Relaxed structures: Fm-3m NbC(100) on Pnnm Zr2Se(100)

11 cells of NbC(100) on 2 of Zr2Se(100), with [013] along [001]; the film is strained by +4.3% and −0.4% in the plane and −0.5% along its normal. The learned potential PET-MAD placed the film on the substrate, for up to three pairs of terminations. DFT then relaxed up to 6 Å on each side of the interface, with the rest of the substrate held and the rest of the film rigid, and the same atoms of each slab alone.

The interface (66 C, 66 Nb, 24 Se and 48 Zr atoms), relaxed in r2SCAN+rVV10:
204
Lattice="-7.2359 0 0 -3.618 -15.8186 0 0 0 38.4" pbc="T T F"
Se -5.428 -6.707 6.56
Se -1.81 -6.707 6.56
Se -9.046 -10.34 7.36
Se -5.428 -10.34 7.36
Zr -7.237 -4.875 7.431
Zr -3.619 -4.875 7.431
Zr -7.237 -8.323 7.916
Zr -3.619 -8.323 7.916
Zr -7.241 -1.181 8.347
Zr -3.623 -1.181 8.347
Zr -9.046 -14.548 8.704
Zr -5.428 -14.548 8.704
Se -5.429 -3.284 8.706
Se -1.811 -3.284 8.706
Zr -7.237 -11.819 8.791
Zr -3.619 -11.819 8.791
Zr -5.428 -6.189 9.382
Zr -1.81 -6.189 9.382
Zr -9.048 -9.669 10.137
Zr -5.43 -9.669 10.137
Se -9.046 -12.539 10.702
Se -5.428 -12.539 10.702
Zr -7.24 -3.909 10.749
Zr -3.622 -3.909 10.749
Zr -5.427 -1.26 10.784
Zr -1.809 -1.26 10.784
Zr -7.235 -14.601 11.229
Zr -3.617 -14.601 11.229
Zr -7.239 -7.528 11.616
Zr -3.622 -7.528 11.616
Se -5.43 -5.502 12.061
Se -1.812 -5.502 12.061
Zr -7.236 -11.129 12.266
Zr -3.618 -11.129 12.266
Se -7.236 -1.264 12.841
Se -3.618 -1.264 12.841
Se -9.045 -9.173 12.942
Se -5.427 -9.173 12.942
Zr -5.427 -3.22 13.517
Zr -1.809 -3.22 13.517
Se -7.227 -13.391 13.586
Se -3.609 -13.394 13.604
Zr -9.038 -15.417 14.036
Zr -5.414 -15.393 14.032
Zr -1.832 -6.589 14.767
Zr -5.45 -6.641 14.868
Zr -9.037 -11.685 14.953
Zr -5.409 -11.671 14.972
Zr -7.257 -9.068 15.096
Zr -3.628 -9.057 15.098
Se -7.247 -4.599 15.309
Se -3.654 -4.565 15.282
Zr -7.196 -1.79 15.514
Zr -3.613 -1.756 15.528
Zr -7.21 -13.892 16.142
Zr -3.534 -13.916 16.178
Se -7.254 -11.154 16.973
Se -3.578 -11.099 16.993
Zr -1.86 -3.991 17.271
Zr -1.714 -0.276 17.413
Zr -5.351 -0.337 17.513
Zr -7.418 -6.618 18.046
Zr -5.705 -9.311 18.185
Se -7.267 -2.264 18.213
Zr -3.711 -6.68 18.273
Se -3.475 -2.1 18.257
Zr -9.227 -9.322 18.391
Zr -5.286 -4.013 18.386
Se -7.056 -14.507 18.623
Zr -8.966 -12.575 18.558
Zr -5.24 -12.468 18.601
Se -3.526 -14.652 18.687
C -7.28 -8.348 19.461
C -5.406 -10.801 20.216
C -3.767 -6.68 20.614
C -8.043 -5.262 20.567
C -2.494 -9.54 20.688
C -5.158 -3.827 20.685
C -8.554 -12.45 20.804
Nb -7.617 -10.362 20.789
Nb -4.454 -8.805 20.824
Nb -8.888 -7.351 20.79
Nb -5.896 -5.839 20.828
C -4.372 -13.742 20.905
Nb -2.895 -4.496 20.866
Nb -7.345 -3.062 20.941
C -2.177 -2.37 20.898
C -6.496 -0.941 20.924
C -7.219 -15.405 21.012
Nb -9.365 -14.657 21.045
Nb -3.404 -11.675 20.953
Nb -4.347 -1.637 20.996
Nb -6.511 -13.366 21.052
Nb -1.402 -0.264 21.065
Nb -5.488 -10.873 23.049
C -7.617 -10.271 22.96
Nb -2.453 -9.499 22.987
C -4.623 -8.826 22.979
C -8.905 -7.391 22.976
Nb -3.845 -6.725 22.974
C -5.94 -5.953 22.972
Nb -8.078 -5.305 23.004
C -2.991 -4.538 22.981
Nb -5.147 -3.831 23.015
C -7.301 -3.114 23.047
C -9.316 -14.581 23.116
Nb -4.237 -13.875 23.101
C -6.356 -13.141 23.124
Nb -8.485 -12.389 23.064
C -3.381 -11.706 23.058
Nb -6.775 -8.118 23.103
Nb -2.207 -2.337 23.118
C -4.36 -1.682 23.09
Nb -6.478 -0.959 23.138
C -1.395 -0.215 23.112
Nb -7.193 -15.361 23.18
Nb -3.351 -11.697 25.249
C -5.493 -10.973 25.244
Nb -7.634 -10.266 25.231
Nb -4.644 -8.831 25.226
C -6.794 -8.112 25.236
Nb -1.706 -7.385 25.238
C -3.833 -6.682 25.24
Nb -5.962 -5.956 25.225
C -8.114 -5.255 25.244
Nb -3.015 -4.537 25.243
C -7.154 -15.321 25.336
Nb -9.289 -14.573 25.291
C -4.197 -13.856 25.294
Nb -6.326 -13.12 25.276
C -8.463 -12.416 25.285
C -2.517 -9.541 25.251
C -5.151 -3.821 25.262
Nb -7.304 -3.126 25.257
C -2.2 -2.39 25.307
Nb -4.356 -1.694 25.288
C -6.482 -0.931 25.32
Nb -1.389 -0.223 25.284
Nb -7.136 -15.308 27.491
C -9.274 -14.589 27.491
Nb -4.176 -13.87 27.491
C -6.314 -13.151 27.491
Nb -8.452 -12.432 27.491
C -3.354 -11.713 27.491
Nb -5.492 -10.994 27.491
C -7.63 -10.275 27.491
Nb -2.531 -9.556 27.491
C -4.669 -8.837 27.491
Nb -6.807 -8.118 27.491
C -1.709 -7.399 27.491
Nb -3.847 -6.68 27.491
C -5.985 -5.961 27.491
Nb -8.123 -5.242 27.491
C -3.025 -4.523 27.491
Nb -5.163 -3.804 27.491
C -7.301 -3.085 27.491
Nb -2.203 -2.366 27.491
C -4.34 -1.647 27.491
Nb -6.478 -0.928 27.491
C -1.38 -0.209 27.491
C -7.133 -15.308 29.74
Nb -9.272 -14.588 29.678
C -4.173 -13.87 29.74
Nb -6.312 -13.15 29.678
C -8.449 -12.432 29.74
Nb -3.352 -11.712 29.678
C -5.489 -10.993 29.74
Nb -7.628 -10.274 29.678
C -2.529 -9.556 29.74
Nb -4.667 -8.836 29.678
C -6.805 -8.117 29.74
Nb -1.707 -7.398 29.678
C -3.844 -6.679 29.74
Nb -5.983 -5.96 29.678
C -8.12 -5.241 29.74
Nb -3.023 -4.521 29.678
C -5.16 -3.803 29.74
Nb -7.299 -3.083 29.678
C -2.2 -2.365 29.74
Nb -4.338 -1.645 29.678
C -6.476 -0.927 29.74
Nb -1.378 -0.207 29.678
Nb -7.133 -15.305 31.787
Nb -4.173 -13.867 31.787
Nb -8.449 -12.429 31.787
Nb -5.489 -10.991 31.787
Nb -2.529 -9.553 31.787
Nb -6.805 -8.115 31.787
Nb -3.845 -6.677 31.787
Nb -8.12 -5.239 31.787
Nb -5.16 -3.8 31.787
Nb -2.2 -2.362 31.787
Nb -6.476 -0.924 31.787
C -9.27 -14.589 31.988
C -6.31 -13.151 31.988
C -3.35 -11.713 31.988
C -7.625 -10.275 31.988
C -4.665 -8.837 31.988
C -1.705 -7.399 31.988
C -5.981 -5.961 31.988
C -3.021 -4.523 31.988
C -7.297 -3.085 31.988
C -4.336 -1.647 31.988
C -1.376 -0.209 31.988

The strained slab of Fm-3m NbC(100) alone (66 C and 66 Nb atoms), relaxed in r2SCAN+rVV10:
132
Lattice="-7.2359 0 0 -3.618 -15.8186 0 0 0 25.6" pbc="T T F"
C -7.144 -15.304 7.23
C -4.184 -13.866 7.23
C -8.46 -12.428 7.23
C -5.499 -10.989 7.23
C -2.539 -9.551 7.23
C -6.815 -8.113 7.23
C -3.855 -6.675 7.23
C -8.131 -5.237 7.23
C -5.17 -3.799 7.23
C -2.21 -2.361 7.23
C -6.486 -0.923 7.23
Nb -9.282 -14.584 7.386
Nb -6.322 -13.146 7.386
Nb -3.361 -11.708 7.386
Nb -7.637 -10.27 7.386
Nb -4.677 -8.832 7.386
Nb -1.717 -7.394 7.386
Nb -5.993 -5.956 7.386
Nb -3.033 -4.518 7.386
Nb -7.308 -3.08 7.386
Nb -4.348 -1.642 7.386
Nb -1.388 -0.204 7.386
C -9.282 -14.584 9.444
C -6.322 -13.146 9.444
C -3.362 -11.708 9.444
C -7.637 -10.27 9.444
C -4.677 -8.832 9.444
C -1.717 -7.394 9.444
C -5.993 -5.956 9.444
C -3.033 -4.518 9.444
C -7.308 -3.08 9.444
C -4.348 -1.642 9.444
C -1.388 -0.204 9.444
Nb -7.144 -15.303 9.506
Nb -4.184 -13.865 9.506
Nb -8.46 -12.427 9.506
Nb -5.499 -10.989 9.506
Nb -2.539 -9.551 9.506
Nb -6.815 -8.113 9.506
Nb -3.855 -6.675 9.506
Nb -8.131 -5.237 9.506
Nb -5.17 -3.799 9.506
Nb -2.21 -2.361 9.506
Nb -6.486 -0.923 9.506
C -7.144 -15.303 11.715
Nb -9.282 -14.585 11.676
C -4.184 -13.866 11.715
Nb -6.322 -13.146 11.676
C -8.46 -12.427 11.715
Nb -3.362 -11.708 11.676
C -5.5 -10.989 11.715
Nb -7.638 -10.27 11.676
C -2.54 -9.551 11.715
Nb -4.677 -8.832 11.676
C -6.815 -8.113 11.715
Nb -1.717 -7.394 11.676
C -3.855 -6.675 11.715
Nb -5.993 -5.956 11.676
C -8.131 -5.237 11.715
Nb -3.033 -4.518 11.676
C -5.171 -3.799 11.715
Nb -7.309 -3.08 11.676
C -2.211 -2.361 11.715
Nb -4.348 -1.642 11.676
C -6.486 -0.923 11.715
Nb -1.389 -0.204 11.676
Nb -7.144 -15.303 13.915
C -9.282 -14.585 13.915
Nb -4.184 -13.866 13.915
C -6.322 -13.146 13.915
Nb -8.46 -12.427 13.915
C -3.361 -11.708 13.915
Nb -5.499 -10.989 13.915
C -7.637 -10.27 13.915
Nb -2.539 -9.551 13.915
C -4.677 -8.832 13.915
Nb -6.815 -8.113 13.915
C -1.717 -7.394 13.915
Nb -3.855 -6.675 13.915
C -5.993 -5.956 13.915
Nb -8.131 -5.237 13.915
C -3.033 -4.518 13.915
Nb -5.17 -3.799 13.915
C -7.308 -3.08 13.915
Nb -2.21 -2.361 13.915
C -4.348 -1.642 13.915
Nb -6.486 -0.923 13.915
C -1.388 -0.204 13.915
Nb -9.28 -14.583 16.103
Nb -6.32 -13.145 16.103
Nb -3.36 -11.707 16.103
Nb -7.635 -10.269 16.103
Nb -4.675 -8.831 16.103
Nb -1.715 -7.393 16.103
Nb -5.991 -5.955 16.103
Nb -3.031 -4.517 16.103
Nb -7.306 -3.079 16.103
Nb -4.346 -1.641 16.103
Nb -1.386 -0.203 16.103
C -7.141 -15.303 16.164
C -4.181 -13.865 16.164
C -8.457 -12.427 16.164
C -5.497 -10.989 16.164
C -2.537 -9.551 16.164
C -6.812 -8.113 16.164
C -3.852 -6.675 16.164
C -8.128 -5.237 16.164
C -5.168 -3.799 16.164
C -2.208 -2.361 16.164
C -6.484 -0.923 16.164
Nb -7.141 -15.3 18.211
Nb -4.181 -13.862 18.211
Nb -8.457 -12.424 18.211
Nb -5.497 -10.986 18.211
Nb -2.537 -9.548 18.211
Nb -6.812 -8.11 18.211
Nb -3.852 -6.672 18.211
Nb -8.128 -5.234 18.211
Nb -5.168 -3.796 18.211
Nb -2.208 -2.358 18.211
Nb -6.484 -0.92 18.211
C -9.278 -14.585 18.412
C -6.318 -13.147 18.412
C -3.357 -11.709 18.412
C -7.633 -10.271 18.412
C -4.673 -8.833 18.412
C -1.713 -7.395 18.412
C -5.989 -5.957 18.412
C -3.029 -4.518 18.412
C -7.304 -3.08 18.412
C -4.344 -1.642 18.412
C -1.384 -0.204 18.412
